Computed properties of CsKMgSnS4 (I222)

This crystal was built from Cs2MgSnTe4 (I-42m; itself a constructed crystal) by replacing Te by S, then replacing 50% of the Cs by K in an ordered pattern.

Method
r2SCAN: meta-GGA DFT (VASP), gave the structure
HSE06: hybrid DFT (VASP), relaxed for itself
PBEsol: plane-wave DFT (VASP), relaxed for itself

Computing times, on virtual CPUs of a shared Intel Xeon server
Method | k-points | One run
r2SCAN (VASP) | 5×5×5 | 4.3 min on 1 CPU
PBEsol (VASP) | 5×5×5 | 2 min on 1 CPU
r2SCAN+rVV10 (VASP) | 5×5×5 | 4.3 min on 4 CPUs
PBE0-1/3 (VASP) | 3×3×3 | 2.5 min on 16 CPUs
HSE06 (VASP) | 3×3×3 | 3 min on 16 CPUs
One run is the wall time to compute the 8-atom cell from scratch, at fixed geometry with those k-points, plus any analysis of its bands, orbitals and charges, which differs between methods. Semilocal runs correct the energies, forces and stresses of PBE0-1/3 (VASP) and HSE06 (VASP) for a coarse k-mesh, and a single run's time leaves them out.

The formation energy's elemental references include the S8 molecule. The HSE06 k-mesh is coarse, which can put its gap about 0.05 eV off.

Structure
The crystal is orthorhombic (I222). Its primitive cell in POSCAR format:
CsKMgSnS4
1.0
-4.109 4.0695 3.343
4.109 -4.0695 3.343
4.109 4.0695 -3.343
Mg Sn S K Cs
1 1 4 1 1
Direct
0 0 0
0.5 0.5 0
0.8988 0.8937 0.3123
0.4186 0.1063 0.0051
0.5814 0.5866 0.6877
0.1012 0.4134 0.9949
0 0.5 0.5
0.5 0 0.5

Properties
Property | r2SCAN | HSE06 | PBEsol
Band gap (eV) | 2.97 | 3.61 | 2.37
Formation energy (eV/atom) | −1.221 | −1.106 | −1.045
Volume per atom (Å³) | 27.95 | 28.28 | 26.90
Mean static permittivity | n/a | n/a | 9.5

In r2SCAN the gap is direct; the valence edge is mainly S p; the conduction edge is mainly S p, Sn s and S s. PBE0-1/3 typically makes a semiconductor's gap 1.1 eV too wide. The hybrid PBE0-1/3 in the program VASP disagrees on the band gap, giving 4.94 eV.

Stability
At 0 K, PBEsol finds no imaginary vibration at the zone centre, though GAM in the program VASP finds it unstable, with imaginary vibration at the zone centre (down to 35i cm⁻¹). Its r2SCAN energy of mixing from Cs2MgSnS4 and K2MgSnS4 in the I-42m structure is +12 meV/atom.